Relaxed structures: Fm-3m NbN(100) on Fm-3m Rb2O(110)

10 cells of NbN(100) on 3 of Rb2O(110), with [01-3] along [001]; the film is strained by +2.1% and −3.7% in the plane and +0.6% along its normal. The learned potential PET-MAD placed the film on the substrate, for up to three pairs of terminations. DFT then relaxed up to 6 Å on each side of the interface, with the rest of the substrate held and the rest of the film rigid, and the same atoms of each slab alone.

The strained slab of Fm-3m NbN(100) alone (60 N and 60 Nb atoms), relaxed in r2SCAN+rVV10:
120
Lattice="0 6.7058 0 -14.2251 0 0 0 0 25.6" pbc="T T F"
N -3.563 1.443 7.046
N -13.588 2.773 7.025
N -7.81 0.103 7.064
N -0.782 0.075 7.1
N -10.681 1.441 7.14
N -6.398 2.794 7.068
N -9.308 4.114 7.137
N -2.159 4.124 7.122
N -12.086 5.459 7.13
N -5.029 5.461 7.07
Nb -12.863 0.753 7.433
Nb -5.68 0.796 7.406
Nb -8.482 2.136 7.433
Nb -1.435 2.105 7.405
Nb -11.518 3.405 7.411
Nb -4.279 3.446 7.425
Nb -7.119 4.785 7.42
Nb -0.002 4.809 7.425
Nb -2.941 6.115 7.425
Nb -9.892 6.165 7.429
Nb -7.991 0.056 9.379
Nb -0.728 0.104 9.382
Nb -10.818 1.382 9.383
Nb -3.63 1.441 9.377
Nb -6.606 2.735 9.376
Nb -13.521 2.825 9.377
Nb -2.356 4.066 9.396
Nb -9.211 4.171 9.399
Nb -12.293 5.391 9.403
Nb -4.924 5.487 9.382
N -5.802 0.747 9.507
N -1.459 2.116 9.513
N -4.485 3.406 9.542
N -11.353 3.453 9.521
N -7.062 4.821 9.531
N -0.212 4.751 9.537
N -10.134 6.087 9.544
N -12.891 0.761 9.584
N -8.724 2.084 9.56
N -2.819 6.154 9.556
N -7.838 0.103 11.62
N -0.695 0.111 11.618
N -10.664 1.442 11.622
N -3.554 1.45 11.616
N -13.505 2.791 11.607
N -6.422 2.779 11.615
N -9.231 4.134 11.634
N -2.163 4.121 11.632
N -12.111 5.46 11.637
N -4.956 5.476 11.615
Nb -5.663 0.77 11.835
Nb -8.52 2.126 11.84
Nb -1.38 2.122 11.846
Nb -11.339 3.458 11.843
Nb -4.278 3.456 11.824
Nb -7.06 4.816 11.843
Nb -0.007 4.796 11.826
Nb -9.946 6.136 11.838
Nb -12.761 0.789 11.854
Nb -2.796 6.162 11.853
Nb -8.213 0.034 13.912
Nb -1.1 0.034 13.912
N -13.191 0.703 13.912
N -6.078 0.703 13.912
Nb -11.057 1.375 13.912
Nb -3.945 1.375 13.912
N -8.923 2.044 13.912
N -1.811 2.044 13.912
Nb -13.903 2.716 13.912
Nb -6.79 2.716 13.912
N -11.768 3.385 13.912
N -4.656 3.385 13.912
Nb -9.635 4.057 13.912
Nb -2.522 4.057 13.912
N -7.501 4.726 13.912
N -0.388 4.726 13.912
Nb -12.48 5.398 13.912
Nb -5.367 5.398 13.912
N -10.346 6.067 13.912
N -3.233 6.067 13.912
N -8.2 0.038 16.079
N -1.088 0.038 16.079
N -11.045 1.379 16.079
N -3.933 1.379 16.079
N -13.89 2.72 16.079
N -6.778 2.72 16.079
N -9.623 4.061 16.079
N -2.51 4.061 16.079
N -12.468 5.402 16.079
N -5.355 5.402 16.079
Nb -13.181 0.71 16.284
Nb -6.068 0.71 16.284
Nb -8.913 2.051 16.284
Nb -1.801 2.051 16.284
Nb -11.758 3.393 16.284
Nb -4.646 3.393 16.284
Nb -7.491 4.734 16.284
Nb -0.378 4.734 16.284
Nb -10.336 6.075 16.284
Nb -3.223 6.075 16.284
Nb -8.212 0.037 18.206
Nb -1.1 0.037 18.206
Nb -11.057 1.378 18.206
Nb -3.945 1.378 18.206
Nb -13.902 2.719 18.206
Nb -6.79 2.719 18.206
Nb -9.635 4.061 18.206
Nb -2.522 4.061 18.206
Nb -12.48 5.402 18.206
Nb -5.367 5.402 18.206
N -13.189 0.707 18.49
N -6.077 0.707 18.49
N -8.922 2.048 18.49
N -1.809 2.048 18.49
N -11.767 3.389 18.49
N -4.654 3.389 18.49
N -7.499 4.73 18.49
N -0.387 4.73 18.49
N -10.344 6.071 18.49
N -3.232 6.071 18.49
